Relaxed surfaces of MgIr2O4 (Fd-3m)

Miller indices refer to the conventional cell with roughly a = 8.6 Å. A slab's termination, or an adsorbate's site, needn't be the most stable one. Unless it was free, the lattice is the bulk crystal's, which may come from another functional.

A (111) slab (24 Ir, 12 Mg and 48 O atoms), relaxed in r2SCAN:
84
Lattice="6.1263 0 0 0 10.6111 0 0 0 29.3264" pbc="T T F"
O 4.384 2.615 5.916
Ir 3.95 3.826 7.203
Ir 4.866 1.375 7.266
Ir 0.786 7.267 7.278
O 3.216 0.266 7.599
O 0.62 2.168 7.613
O 5.016 7.453 7.58
O 0.162 5.474 7.673
O 2.274 8.159 7.702
O 2.969 5.249 7.885
O 5.905 10.475 7.868
Mg 4.247 9.229 8.15
Mg 1.361 3.958 8.209
Ir 1.457 0.672 8.686
Ir 4.657 5.873 8.784
Mg 4.507 2.403 9.585
Mg 1.604 7.703 9.651
O 2.841 1.4 10.122
O 1.563 9.656 10.097
O 0.104 1.338 10.15
O 4.566 4.307 10.208
O 3.239 6.636 10.154
O 5.991 6.679 10.189
O 1.483 4.099 10.3
O 4.543 9.375 10.257
Ir 1.475 2.327 11.339
Ir 3.047 10.321 11.309
Ir 6.107 10.278 11.3
Ir 3.03 4.988 11.369
Ir 6.095 4.996 11.382
Ir 4.575 7.637 11.354
O 1.494 0.55 12.416
O 4.593 0.405 12.533
O 4.559 5.874 12.48
O 3.154 8.619 12.527
O 0.082 3.287 12.563
O 2.894 3.276 12.553
O 1.499 5.724 12.588
O 5.971 8.607 12.556
Mg 4.564 2.317 13.238
Mg 1.501 7.643 13.253
Ir 4.567 9.413 13.847
Ir 1.499 4.078 13.858
Mg 1.514 0.545 14.433
Mg 4.551 5.861 14.522
O 1.566 2.443 15.13
O 0.073 4.867 15.143
O 5.981 10.196 15.141
O 2.884 4.878 15.166
O 4.577 7.81 15.154
O 3.172 10.208 15.201
O 4.619 2.302 15.26
O 1.497 7.615 15.275
Ir 0.02 3.176 16.341
Ir 1.462 5.836 16.347
Ir 4.623 0.546 16.376
Ir 3.105 3.198 16.373
Ir 3.045 8.484 16.373
Ir 6.105 8.502 16.384
O 1.545 4.066 17.392
O 4.571 9.402 17.439
O 6.101 1.46 17.505
O 4.641 3.862 17.543
O 2.842 6.75 17.495
O 0.069 6.846 17.564
O 1.524 9.092 17.627
O 3.344 1.588 17.652
Mg 1.738 0.432 18.015
Mg 4.477 6.344 18.59
Ir 4.85 2.302 18.937
Ir 1.624 7.484 18.93
Mg 1.634 3.946 19.381
Mg 4.384 9.477 19.571
O 3.477 7.787 19.683
O 0.444 2.531 20.016
O 3.388 3.249 19.964
O 2.477 10.483 19.993
O 5.186 0.655 20.097
O 1.705 5.79 20.067
O 0.092 8.344 20.063
Ir 0.966 0.718 20.399
Ir 4.749 4.4 20.561
Ir 0.039 6.532 20.671
O 5.651 5.242 21.933

A (111) slab (12 Ir, 6 Mg and 24 O atoms), relaxed in r2SCAN with the first 16 atoms held:
42
Lattice="6.1263 0 0 -3.0632 5.3056 0 0 0 28.7011" pbc="T T F"
Mg -1.532 4.421 11.537
Ir 4.595 0.884 12.162
Mg 1.532 2.653 12.787
O -0.129 1.694 13.465
O 3.192 1.694 13.465
O 1.532 4.57 13.465
O -1.532 4.421 13.57
Ir 0 0 14.663
Ir 3.063 0 14.663
Ir -1.532 2.653 14.663
O 4.595 0.884 15.756
O 1.532 0.736 15.861
O -0.129 3.611 15.861
O 3.192 3.611 15.861
Mg 1.532 2.653 16.539
Ir -1.532 4.421 17.164
Ir 1.532 2.653 7.034
Mg -1.532 4.421 8.063
O 1.532 1.048 8.47
O 0.141 3.455 8.47
O 2.922 3.455 8.47
O 4.595 0.884 8.632
Ir -0.004 1.766 9.64
Ir 3.067 1.766 9.64
Ir 1.532 4.425 9.64
O 3.196 0.077 10.846
O 5.993 0.077 10.846
O 4.595 2.499 10.846
O 1.532 2.653 10.767
Mg 4.595 0.884 17.762
O -1.532 2.778 18.447
O -2.954 5.243 18.447
O -0.109 5.243 18.447
O 1.532 2.653 18.522
Ir 1.532 0.89 19.647
Ir 0.005 3.534 19.647
Ir 3.058 3.534 19.647
O 0.079 1.814 20.615
O 2.984 1.814 20.615
O 1.532 4.33 20.615
O -1.532 4.421 20.642
Mg 4.595 0.884 21.043

A (311) slab (32 Ir, 16 Mg and 64 O atoms), relaxed in r2SCAN with the first 42 atoms held:
112
Lattice="10.6111 0 0 3.537 11.731 0 0 0 24.7691" pbc="T T F"
O 7.148 2.644 10.562
O 8.917 8.509 10.562
Mg 4.421 0.267 10.752
Mg 6.19 6.132 10.752
Ir 7.958 0.8 11.078
Ir 3.537 3.733 11.078
Ir 8.843 3.733 11.078
Ir 9.727 6.665 11.078
Ir 5.306 9.598 11.078
Ir 10.611 9.598 11.078
Mg 0.884 1.333 11.405
Mg 2.653 7.199 11.405
O 10.537 4.821 11.594
O 12.305 10.687 11.594
O 9.578 1.911 11.759
O 4.421 2.001 11.814
O 5.231 4.687 11.814
O 11.347 7.777 11.759
O 6.19 7.866 11.814
O 7 10.553 11.814
Ir 6.19 2.933 12.385
Ir 7.958 8.798 12.385
O 7.148 1.178 12.955
O 7.958 3.865 12.955
O 2.801 3.954 13.01
O 8.917 7.044 12.955
O 9.727 9.731 12.955
O 4.57 9.82 13.01
O 1.843 1.044 13.175
O 3.611 6.91 13.175
Mg 11.495 4.532 13.364
Mg 13.264 10.398 13.364
Ir 3.537 2.133 13.691
Ir 8.843 2.133 13.691
Ir 4.421 5.066 13.691
Ir 5.306 7.998 13.691
Ir 10.611 7.998 13.691
Ir 6.19 10.931 13.691
Mg 7.958 5.599 14.017
Mg 9.727 11.464 14.017
O 5.231 3.222 14.207
O 7 9.087 14.207
O 7.402 1.67 7.667
O 6.991 4.613 7.736
O 0.655 1.284 7.853
O 7.743 7.096 7.854
O 1.937 3.927 8.032
O 2.815 6.932 7.98
O 3.716 10.09 7.974
Ir 5.915 6.222 8.114
Mg 9.369 1.854 8.197
O 8.965 10.558 8.2
Ir 2.415 2.051 8.398
Ir 8.684 5.391 8.442
Ir 6.714 0.081 8.506
Ir 3.487 5.106 8.531
Mg 11.673 7.54 8.463
Ir 4.3 8.196 8.53
Ir 5.218 11.385 8.451
Mg 6.196 2.953 8.602
Mg 7.918 8.923 8.752
O 4.143 3.204 9.085
O 9.666 3.627 9.147
O 5.948 9.501 9.105
O 10.476 6.209 9.195
O 8.695 0.282 9.25
O 3.235 0.539 9.29
O 11.606 9.216 9.366
O 4.627 6.441 9.492
Ir 13.232 10.33 9.747
Ir 11.501 4.483 9.809
O 8.179 5.529 10.384
O 3.63 8.713 10.418
O 4.375 11.284 10.358
O 9.902 11.39 10.482
O 1.786 2.873 10.621
O 2.371 5.367 10.867
O 11.777 6.364 13.902
O 12.363 8.858 14.148
O 4.246 0.341 14.287
O 9.773 0.447 14.411
O 10.518 3.018 14.351
O 5.969 6.202 14.385
Ir 0.917 1.401 15.022
Ir 2.647 7.248 14.96
O 9.521 5.291 15.277
O 2.542 2.515 15.403
O 10.913 11.192 15.479
O 5.454 11.449 15.519
O 3.672 5.522 15.574
O 4.482 8.104 15.622
O 8.201 2.23 15.665
O 10.005 8.527 15.684
Mg 6.23 2.808 16.017
Ir 9.849 3.535 16.239
Ir 10.661 6.625 16.238
Mg 7.952 8.778 16.167
Ir 8.93 0.346 16.318
Mg 2.476 4.191 16.306
Ir 5.464 6.34 16.327
Ir 7.435 11.65 16.263
Ir 11.733 9.681 16.372
O 5.184 1.173 16.569
Mg 4.779 9.877 16.573
Ir 8.233 5.509 16.655
O 12.211 7.804 16.737
O 10.432 1.641 16.795
O 11.333 4.799 16.789
O 6.405 4.635 16.915
O 13.494 10.447 16.916
O 7.157 7.118 17.033
O 6.746 10.061 17.103

A (110) slab (32 Ir, 16 Mg and 64 O atoms), relaxed in r2SCAN:
112
Lattice="8.664 0 0 0 12.2527 0 0 0 26.5727" pbc="T T F"
Ir 7.7 5.5 7.344
Ir 0.964 6.752 7.344
O 4.428 1.519 7.527
O 4.037 4.565 7.459
O 4.627 7.688 7.459
O 4.236 10.733 7.527
Ir 4.332 6.126 8.53
Ir 4.293 3.056 8.648
Ir 4.371 9.197 8.648
Ir 4.332 0 8.701
O 6.304 3.178 8.76
Mg 1.097 4.551 8.802
O 6.364 5.995 8.751
O 2.3 6.257 8.751
Mg 7.567 7.701 8.802
O 2.36 9.075 8.76
O 2.352 0.068 8.921
O 2.332 3.014 8.943
O 6.332 9.239 8.943
O 6.312 12.185 8.921
Mg 7.3 1.572 9.053
Mg 1.364 10.681 9.053
O 4.372 4.64 10.051
O 4.292 7.612 10.051
Ir 2.194 1.54 10.245
O 4.267 1.557 10.154
Ir 6.449 4.591 10.2
Ir 2.215 7.661 10.2
O 4.397 10.695 10.154
Ir 6.47 10.712 10.245
O 0.122 1.529 10.361
O 8.521 4.565 10.414
O 0.143 7.688 10.414
O 8.542 10.724 10.361
Mg 3.245 4.605 11.72
Mg 5.419 7.648 11.72
Ir 0 0 11.771
O 2.073 0.095 11.772
Mg 5.394 1.539 11.81
O 2.048 2.955 11.779
Ir 8.641 3.053 11.777
O 6.561 3.19 11.754
O 6.591 6 11.752
Ir 0 6.126 11.756
O 2.073 6.252 11.752
O 2.103 9.063 11.754
Ir 0.023 9.2 11.777
O 6.616 9.298 11.779
Mg 3.27 10.714 11.81
O 6.591 12.157 11.772
O 8.544 4.587 13.147
O 0.12 7.665 13.147
O 0.086 1.509 13.181
O 8.578 10.743 13.181
Ir 2.152 1.525 13.293
Ir 6.484 4.601 13.28
Ir 2.18 7.651 13.28
Ir 6.512 10.728 13.293
O 4.212 1.539 13.426
O 4.418 4.617 13.391
O 4.246 7.636 13.391
O 4.452 10.714 13.426
Ir 4.332 0 14.817
O 2.259 0.126 14.821
O 2.229 2.937 14.819
Ir 4.309 3.074 14.796
O 6.38 3.171 14.794
Mg 1.062 4.588 14.763
O 6.405 6.031 14.801
Ir 4.332 6.126 14.801
O 2.259 6.222 14.801
Mg 7.602 7.665 14.763
O 2.284 9.081 14.794
Ir 4.355 9.179 14.796
O 6.435 9.316 14.819
O 6.405 12.127 14.821
Mg 7.577 1.522 14.853
Mg 1.087 10.731 14.853
O 4.189 1.561 16.158
O 4.454 4.597 16.212
O 4.21 7.655 16.212
O 4.475 10.691 16.158
Ir 6.526 4.586 16.328
Ir 2.138 7.667 16.328
Ir 2.117 1.535 16.373
O 8.599 4.569 16.419
O 0.065 7.684 16.419
Ir 6.547 10.718 16.373
O 0.04 1.486 16.521
O 8.624 10.767 16.521
Mg 2.968 4.555 17.52
Mg 5.696 7.698 17.52
O 6.664 3.113 17.63
O 2 9.14 17.63
O 6.684 6.059 17.652
O 1.98 6.194 17.652
O 2.032 0.131 17.822
Mg 5.429 1.575 17.771
O 1.972 2.948 17.812
O 6.692 9.304 17.812
Mg 3.235 10.678 17.771
O 6.632 12.122 17.822
Ir 8.624 3.07 17.924
Ir 0 6.126 17.872
Ir 0.039 9.182 17.924
Ir 0 0 18.042
O 0.096 4.607 19.045
O 8.568 7.646 19.045
O 8.369 1.562 19.114
O 0.295 10.691 19.114
Ir 3.368 0.626 19.228
Ir 5.296 11.627 19.228

A (100) slab (24 Ir, 12 Mg and 48 O atoms), relaxed in r2SCAN with the first 30 atoms held:
84
Lattice="6.1263 0 0 0 12.2527 0 0 0 27.3159" pbc="T T F"
Mg 3.063 4.595 11.492
Mg 3.063 10.721 11.492
O 1.403 1.532 12.484
O 4.723 1.532 12.484
O 1.403 7.658 12.484
O 4.723 7.658 12.484
Ir 0 0 12.575
Ir 0 3.063 12.575
Ir 0 6.126 12.575
Ir 0 9.19 12.575
O 1.403 4.595 12.666
O 4.723 4.595 12.666
O 1.403 10.721 12.666
O 4.723 10.721 12.666
Mg 3.063 1.532 13.658
Mg 3.063 7.658 13.658
O 0 3.192 14.65
Ir 1.532 4.595 14.741
Ir 4.595 4.595 14.741
O 0 5.998 14.65
O 0 9.318 14.65
Ir 1.532 10.721 14.741
Ir 4.595 10.721 14.741
O 0 12.124 14.65
O 3.063 3.192 14.832
O 3.063 5.998 14.832
O 3.063 9.318 14.832
O 3.063 12.124 14.832
Mg 0 1.532 15.824
Mg 0 7.658 15.824
O 1.431 10.903 7.975
O 4.694 10.903 7.975
Ir 3.062 12.169 8.009
Ir 3.062 9.716 8.145
Ir 3.063 3.284 8.341
Mg 6.126 0.155 8.407
O 1.743 1.408 8.37
O 4.381 1.408 8.37
O 1.769 8.2 8.425
O 4.355 8.2 8.425
Mg 6.126 9.424 8.438
O 1.847 4.897 8.458
O 4.279 4.896 8.458
Ir 3.063 6.48 8.461
Mg 0 4.683 9.289
O 3.062 2.934 10.306
Ir 1.56 1.551 10.436
Ir 4.565 1.552 10.436
O 6.125 8.958 10.425
O 6.125 0.228 10.505
O -0.001 2.993 10.451
O 6.126 6.274 10.494
Ir 1.603 7.652 10.484
Ir 4.521 7.652 10.483
O 3.062 0.271 10.754
O 3.062 8.944 10.815
O 3.062 6.442 11.107
O 1.734 4.597 16.825
O 4.484 4.597 16.818
O 4.345 10.723 16.756
Ir 3.029 0.006 16.907
Ir 3.107 3.054 16.944
Ir 3.107 6.139 16.942
Ir 3.028 9.187 16.907
O 1.605 10.723 16.882
O 1.694 1.541 17.088
O 4.457 1.462 17.054
O 1.693 7.653 17.086
O 4.458 7.732 17.052
Mg 5.817 10.724 17.947
Mg 0.028 4.596 18.109
O 3.076 0.065 18.967
Ir 4.729 1.471 19.049
O 3.19 2.804 18.958
O 0.047 6.356 19.049
O 3.19 6.39 18.957
Ir 4.729 7.722 19.047
O 3.076 9.128 18.966
Ir 1.58 1.545 19.087
O 0.047 2.837 19.05
Ir 1.58 7.648 19.085
O 0.213 9.223 19.062
O 0.213 12.224 19.065
Mg 1.896 10.723 19.225

A (210) slab (24 Ir, 12 Mg and 48 O atoms), relaxed in r2SCAN with the first 34 atoms held:
84
Lattice="8.664 0 0 -4.332 9.6866 0 0 0 26.1065" pbc="T T F"
O 0.091 8.677 11.035
O 6.589 3.997 11.116
O 2.075 3.753 11.197
Ir 0 3.875 11.157
Ir 2.166 8.718 11.157
O 4.241 8.759 11.279
Mg 5.415 2.422 11.641
O -0.091 5.771 12.003
Ir 0 0.969 12.125
O 2.075 1.091 12.085
Ir -2.166 5.812 12.125
O 6.589 0.847 12.166
O 4.423 5.853 12.247
Mg -1.083 9.202 12.61
O 0.091 2.865 12.972
Ir 2.166 2.906 13.094
O -2.257 7.627 13.135
Ir 4.332 7.749 13.094
O 2.257 7.871 13.053
O 4.241 2.947 13.216
Mg 1.083 6.296 13.578
O 4.241 9.646 13.941
O 6.407 4.965 14.022
Ir 6.498 0 14.063
O 2.257 4.721 14.103
Ir 4.332 4.843 14.063
O 4.423 0.041 14.184
Mg -1.083 3.39 14.547
O 4.423 6.74 14.909
Ir 4.332 1.937 15.031
O 2.257 2.059 14.991
Ir -2.166 6.781 15.031
O 6.407 1.815 15.072
O -0.091 6.821 15.153
O 3.109 3.849 7.03
O 2.136 6.682 7.18
O 0.447 2.114 7.398
O 4.021 1.487 7.75
Ir 2.168 2.353 7.816
Mg 1.482 4.996 7.919
Ir 4.622 3.374 8.173
Ir 2.349 8.152 8.16
O 4.031 8.931 8.348
O 6.459 2.912 8.451
Mg 7.776 1.304 8.635
O 0.369 7.998 8.586
Ir 6.388 4.818 9.151
O 4.395 5.107 9.151
Ir 4.279 0.145 9.323
O -0.137 4.905 9.322
O 6.282 0.111 9.365
O 2.31 0.016 9.556
Mg -3.297 8.266 9.655
O -2.117 6.611 10.146
Ir 2.128 1.909 10.199
Ir 0.015 6.814 10.189
O 0.074 1.983 10.337
O 4.076 1.769 10.447
O 1.964 6.789 10.582
Mg 3.238 5.334 10.772
Mg 1.068 0.46 15.447
O -1.955 8.711 15.601
O 4.202 3.833 15.883
Ir 2.136 3.892 16.013
Ir -0.02 8.69 15.991
O 2.076 8.826 15.961
O 0.116 3.861 16.125
Mg 3.106 7.135 16.46
O 1.828 5.683 16.815
O 4.541 0.895 16.881
O -2.24 5.869 16.949
Ir -0.153 5.665 17.024
Ir 6.682 0.874 17.122
O -0.005 1.282 17.067
Mg 5.545 4.18 17.293
O -0.527 7.567 17.609
O 2.013 3.024 17.825
O 6.624 2.728 17.939
Mg 2.936 1.325 17.959
Ir -0.068 3.209 17.965
Ir 4.398 9.257 17.981
O 4.235 7.282 18.113
Ir -2.455 7.58 18.054
O -2.401 9.508 18.638

A (331) slab (48 Ir, 24 Mg and 96 O atoms), relaxed in r2SCAN with the first 58 atoms held:
168
Lattice="12.2527 0 0 3.0632 13.352 0 0 0 26.2459" pbc="T T F"
Ir 4.595 13.001 11.135
Ir 10.721 13.001 11.135
Mg 1.532 5.271 11.384
Mg 7.658 5.271 11.384
O 7.658 10.775 11.528
O 13.784 10.775 11.528
O 4.595 10.951 11.486
O 10.721 10.951 11.486
O 3.192 4.128 11.653
O 5.998 4.128 11.653
O 9.318 4.128 11.653
O 12.124 4.128 11.653
Ir 3.063 2.108 12.129
Ir 6.126 2.108 12.129
Ir 9.19 2.108 12.129
Ir 12.253 2.108 12.129
Ir 7.658 8.784 12.129
Ir 13.784 8.784 12.129
O 0.129 0.088 12.605
O 2.935 0.088 12.605
O 6.255 0.088 12.605
O 9.061 0.088 12.605
O 7.658 6.794 12.73
O 13.784 6.794 12.73
O 4.595 6.617 12.772
O 10.721 6.617 12.772
Mg 7.658 12.298 12.874
Mg 13.784 12.298 12.874
Ir 4.595 4.568 13.123
Ir 10.721 4.568 13.123
Mg 4.595 10.19 13.371
Mg 10.721 10.19 13.371
O 1.532 2.342 13.516
O 7.658 2.342 13.516
O 4.595 2.519 13.474
O 10.721 2.519 13.474
O 2.935 9.047 13.641
O 6.255 9.047 13.641
O 9.061 9.047 13.641
O 12.381 9.047 13.641
Ir 1.532 0.351 14.117
Ir 7.658 0.351 14.117
Ir 3.063 7.027 14.117
Ir 6.126 7.027 14.117
Ir 9.19 7.027 14.117
Ir 12.253 7.027 14.117
O 3.192 5.008 14.593
O 5.998 5.008 14.593
O 9.318 5.008 14.593
O 12.124 5.008 14.593
O 4.595 11.713 14.718
O 10.721 11.713 14.718
O 7.658 11.536 14.76
O 13.784 11.536 14.76
Mg 1.532 3.865 14.862
Mg 7.658 3.865 14.862
Ir 7.658 9.487 15.111
Ir 13.784 9.487 15.111
O 3.021 0.806 7.595
O 6.038 0.806 7.616
O 12.396 7.602 7.571
O 2.883 7.512 7.748
Mg 4.459 8.596 7.717
Ir 4.522 1.988 7.809
O 6.051 7.555 7.816
O 8.969 7.643 7.796
Mg 10.707 8.492 7.837
Ir 3.057 5.537 7.969
Ir 5.781 5.567 7.993
O 12.398 1.117 8.093
O 8.934 1.213 8.076
Ir 12.758 5.7 8.228
O 3.207 3.428 8.528
O 5.83 3.45 8.48
Ir 7.474 0.05 8.593
Ir 4.7 13.344 8.597
O 12.227 3.928 8.7
Ir 8.801 5.878 8.693
Mg 1.353 2.53 8.83
Mg 7.746 2.606 8.85
O 9.133 4.012 8.907
O 7.682 9.927 8.914
O 13.818 10.013 8.889
O 4.59 10.081 8.889
O 10.72 10.075 8.9
Mg 10.654 0.662 9.013
Ir 13.692 8.047 9.06
Ir 7.519 7.973 9.157
O 10.717 5.988 9.274
O 4.375 5.666 9.422
O 7.051 5.9 9.508
Mg 4.599 0.234 9.617
O 3.181 12.484 9.745
O 12.118 12.554 9.694
O 6.093 12.397 9.815
O 9.221 12.399 9.837
O 13.246 6.323 9.954
Ir 4.54 3.775 10.093
Ir 10.748 4.011 10.084
Ir 6.116 10.425 10.143
Ir 3.073 10.502 10.119
Ir 12.249 10.553 10.096
Ir 9.199 10.423 10.152
O 9.024 8.4 10.606
O 2.849 8.453 10.563
O 12.361 8.582 10.626
O 10.719 2.02 10.722
O 6.199 8.386 10.669
O 4.603 1.855 10.823
O 1.525 1.717 10.856
O 7.662 1.722 10.859
Mg 4.498 7.317 10.882
Mg 10.794 7.295 10.861
Mg 4.521 1.84 15.385
Mg 10.818 1.818 15.364
O 10.713 7.28 15.423
O 7.654 7.414 15.386
O 13.791 7.418 15.39
O 4.597 7.115 15.524
O 2.955 0.553 15.62
O 6.292 0.736 15.64
O 9.117 0.75 15.577
O 0.214 0.682 15.683
Ir 6.13 11.935 16.15
Ir 3.053 11.986 16.127
Ir 9.18 12.065 16.094
Ir 12.264 12.062 16.103
Ir 4.568 5.125 16.162
Ir 10.776 5.36 16.153
O 2.07 2.813 16.292
O 9.158 10.089 16.409
O 12.286 10.09 16.431
O 2.946 10.004 16.501
Mg 10.717 8.902 16.629
O 6.261 9.934 16.552
O 8.265 3.236 16.738
O 10.941 3.47 16.824
O 4.599 3.148 16.972
Ir 7.797 1.163 17.088
Ir 1.624 1.088 17.186
Mg 4.662 8.474 17.233
O 6.182 5.123 17.339
O 7.659 12.413 17.346
O 10.697 12.561 17.332
Mg 7.569 6.529 17.396
Mg 1.71 6.605 17.416
O 13.789 12.407 17.357
O 4.561 12.475 17.357
O 3.089 5.208 17.546
Ir 6.515 3.257 17.553
Ir 13.679 9.144 17.649
O 12.109 5.708 17.718
Ir 7.842 9.086 17.653
O 9.486 5.686 17.766
Ir 2.558 3.435 18.018
O 6.382 7.923 18.17
O 2.918 8.019 18.153
Ir 9.535 3.569 18.253
Ir 12.259 3.599 18.277
Mg 4.609 0.643 18.409
O 6.347 1.492 18.45
O 9.265 1.581 18.43
Ir 10.794 7.148 18.437
Mg 10.857 0.54 18.529
O 12.432 1.624 18.498
O 9.278 8.329 18.63
O 2.92 1.534 18.674
O 12.295 8.33 18.651

A (100) slab (48 Ir, 24 Mg and 96 O atoms), relaxed in r2SCAN:
168
Lattice="12.2527 0 0 0 12.2527 0 0 0 27.3159" pbc="T T F"
O 4.641 4.699 8.045
O 10.767 10.825 8.045
Ir 3.137 3.4 8.112
O 1.603 4.616 8.082
Ir 3.075 5.911 8.111
Ir 9.263 9.526 8.112
O 7.729 10.742 8.082
Ir 9.202 12.038 8.111
Mg 0.085 1.057 8.182
Mg 6.211 7.184 8.182
O 8.003 1.331 8.399
O 10.452 1.4 8.41
O 1.843 1.811 8.436
O 4.314 1.836 8.381
O 1.876 7.457 8.399
O 4.326 7.527 8.41
O 7.97 7.937 8.436
O 10.441 7.963 8.381
Ir 3.137 0.143 8.456
Ir 9.155 3.045 8.488
O 10.387 4.592 8.496
O 8.018 4.721 8.461
Ir 9.263 6.27 8.456
Ir 3.029 9.171 8.488
O 4.261 10.718 8.496
O 1.891 10.847 8.461
Mg 6.218 4.432 9.235
Mg 12.235 4.654 9.238
Mg 0.092 10.558 9.235
Mg 6.109 10.781 9.238
O 0.057 0.193 9.986
O 6.183 6.319 9.986
O 0.089 2.919 10.346
O 6.215 9.045 10.346
O 6.234 0.19 10.36
Ir 4.557 1.486 10.433
O 6.138 2.863 10.386
O 0.108 6.317 10.36
Ir 10.683 7.613 10.433
O 0.012 8.99 10.386
Ir 10.754 1.52 10.527
Ir 7.82 1.584 10.451
Ir 4.627 7.647 10.527
Ir 1.693 7.71 10.451
Ir 1.656 1.55 10.554
Ir 7.783 7.676 10.554
O 9.259 0.289 10.979
O 3.129 2.786 10.961
O 3.133 6.415 10.979
O 9.256 8.912 10.961
O 3.119 0.297 11.121
O 9.245 6.423 11.121
O 9.289 2.7 11.258
O 3.163 8.826 11.258
Mg 3.152 4.599 11.56
Mg 9.263 4.583 11.611
Mg 3.136 10.709 11.611
Mg 9.278 10.725 11.56
O 4.866 1.513 12.437
O 10.993 7.64 12.437
Ir 0.134 0.021 12.528
O 7.466 1.545 12.452
O 11.102 1.548 12.509
Ir 0.147 3.084 12.509
Ir 6.158 3.076 12.495
Ir 0.074 6.12 12.483
Ir 6.261 6.147 12.528
O 1.34 7.671 12.452
O 4.975 7.674 12.509
Ir 0.031 9.203 12.495
Ir 6.273 9.21 12.509
Ir 6.2 12.246 12.483
O 1.471 1.531 12.571
O 4.849 4.65 12.594
O 11.007 4.566 12.582
O 7.597 7.658 12.571
O 4.88 10.692 12.582
O 10.975 10.776 12.594
O 1.469 4.63 12.682
O 7.564 4.564 12.667
O 1.437 10.69 12.667
O 7.595 10.756 12.682
Mg 9.27 1.601 13.335
Mg 3.144 7.727 13.335
Mg 3.218 1.522 13.697
Mg 9.344 7.648 13.697
O 0.099 3.248 14.538
O 0.029 5.988 14.546
O 6.199 5.958 14.523
O 6.225 9.375 14.538
O 0.073 12.084 14.523
O 6.155 12.114 14.546
O 6.151 3.213 14.557
Ir 4.649 4.644 14.636
Ir 10.769 4.558 14.624
O 0.025 9.339 14.557
Ir 4.642 10.684 14.624
Ir 10.776 10.771 14.636
O 9.212 3.198 14.686
O 3.109 3.346 14.674
Ir 7.689 4.56 14.703
Ir 1.602 4.667 14.686
O 9.224 5.866 14.701
O 3.112 6.032 14.697
O 3.086 9.324 14.686
O 9.236 9.472 14.674
Ir 1.562 10.687 14.703
Ir 7.729 10.793 14.686
O 3.098 11.992 14.701
O 9.238 12.159 14.697
Mg 12.234 1.543 15.592
Mg 6.108 7.67 15.592
Mg 6.148 1.528 15.663
Mg 0.022 7.654 15.663
O 4.229 1.54 15.924
O 10.355 7.666 15.924
O 1.771 1.534 16.263
O 7.897 7.66 16.263
O 10.472 1.526 16.369
O 4.345 7.652 16.369
Ir 3.06 0.075 16.699
Ir 3.041 3.001 16.651
O 4.465 4.59 16.73
O 10.518 4.564 16.679
Ir 9.186 6.202 16.699
Ir 9.167 9.128 16.651
O 4.392 10.691 16.679
O 10.591 10.716 16.73
Ir 9.233 0.015 16.758
Ir 9.201 3.01 16.766
O 7.829 4.613 16.841
Ir 3.107 6.142 16.758
Ir 3.074 9.136 16.766
O 1.703 10.74 16.841
O 7.824 1.491 16.867
O 1.697 7.617 16.867
O 1.673 4.559 17.213
O 7.799 10.685 17.213
Mg 6.121 4.482 17.946
Mg 12.003 4.539 17.917
Mg 12.248 10.609 17.946
Mg 5.877 10.665 17.917
O 2.662 0.222 18.742
Ir 4.338 1.393 18.664
O 5.893 2.629 18.696
O 8.789 6.348 18.742
Ir 10.464 7.519 18.664
O 12.019 8.755 18.696
O 5.922 0.188 18.752
Ir 7.528 1.432 18.847
O 9.298 2.624 18.752
O 2.711 2.663 18.771
O 12.048 6.314 18.752
Ir 1.402 7.558 18.847
O 3.172 8.751 18.752
O 8.837 8.789 18.771
O 9.284 0.15 18.866
O 3.158 6.277 18.866
Ir 1.109 1.412 19.051
O 12.166 2.985 19.145
Mg 2.421 4.526 19.062
Ir 7.235 7.538 19.051
O 6.04 9.112 19.145
Mg 8.547 10.652 19.062
Ir 10.857 1.467 19.174
O 5.956 6.057 19.165
Ir 4.731 7.593 19.174
O 12.082 12.183 19.165
